Relaxed structures: GaP/GaAs0.3125P0.6875 on GaP(001)

Each layer is strained to the substrate's lattice, and an alloy is one quasirandom cell.

A superlattice of the two layers (As9Ga48P39), relaxed in r2SCAN:
96
Lattice="7.6863 0 0 0 7.6863 0 0 0 32.9775" pbc="T T T"
Ga 0.001 0.004 0.717
Ga 3.843 0.042 0.678
Ga 3.854 3.803 0.697
Ga 7.677 3.84 0.738
P 1.932 0.009 2.055
P 5.755 0.009 2.056
P 1.933 3.835 2.06
P 5.755 3.835 2.079
Ga 1.923 1.921 3.425
Ga 5.764 1.917 3.431
Ga 1.933 5.766 3.407
Ga 5.754 5.77 3.414
P 0.002 1.92 4.778
P 3.842 1.92 4.782
P 0.002 5.767 4.759
P 3.842 5.767 4.778
Ga 0 3.847 6.125
Ga 3.843 3.844 6.132
Ga 0.001 7.682 6.127
Ga 3.842 7.685 6.134
P 1.92 3.845 7.485
P 5.766 3.845 7.485
P 1.92 7.685 7.485
P 5.766 7.685 7.485
Ga 1.921 1.92 8.838
Ga 5.765 1.921 8.84
Ga 1.921 5.766 8.84
Ga 5.765 5.765 8.841
P 0.001 1.919 10.196
P 3.842 1.919 10.197
P 0.001 5.767 10.196
P 3.842 5.767 10.196
Ga 0.003 3.843 11.546
Ga 3.84 3.844 11.548
Ga 0 0 11.555
Ga 3.843 7.685 11.558
P 1.92 3.845 12.909
P 5.766 3.845 12.892
P 1.92 7.684 12.915
P 5.766 7.685 12.915
Ga 1.921 1.924 14.265
Ga 5.765 1.934 14.253
Ga 1.917 5.762 14.273
Ga 5.769 5.752 14.261
P 3.849 1.933 15.613
P 7.68 1.934 15.615
P 3.849 5.753 15.616
P 7.68 5.753 15.636
Ga 3.88 0 16.943
Ga 7.648 0.012 16.959
Ga 3.845 3.842 16.992
Ga 7.684 3.831 17.008
P 5.756 0.011 18.339
As 1.929 0.01 18.362
P 1.93 3.831 18.365
P 5.756 3.833 18.364
Ga 5.722 1.91 19.73
Ga 1.923 5.721 19.743
Ga 5.762 5.776 19.687
Ga 1.967 1.963 19.786
P 3.861 1.916 21.168
As 7.67 1.917 21.165
As 3.861 5.769 21.166
As 7.668 5.769 21.164
Ga 3.846 0.041 22.594
Ga 7.685 0.002 22.629
Ga 3.895 3.801 22.557
Ga 7.633 3.842 22.599
P 1.929 0.007 23.974
P 5.758 0.006 23.974
As 1.93 3.838 23.97
P 5.755 3.836 23.975
Ga 5.764 1.926 25.336
Ga 5.758 5.76 25.327
Ga 1.921 1.88 25.382
Ga 1.929 5.807 25.372
P 3.858 1.92 26.71
P 7.671 1.921 26.709
P 3.858 5.765 26.71
P 7.671 5.764 26.71
Ga 3.895 -0.001 28.052
Ga 7.633 0.007 28.059
Ga 3.845 3.843 28.07
Ga 7.684 3.835 28.081
As 1.927 0.009 29.446
P 1.929 3.833 29.438
P 5.758 3.835 29.441
P 5.758 0.009 29.463
Ga 5.721 1.929 30.829
Ga 1.922 5.718 30.822
Ga 5.763 5.758 30.789
Ga 1.967 1.966 30.863
P 3.852 1.933 32.254
As 7.679 1.932 32.252
As 3.852 5.756 32.254
As 7.678 5.754 32.256
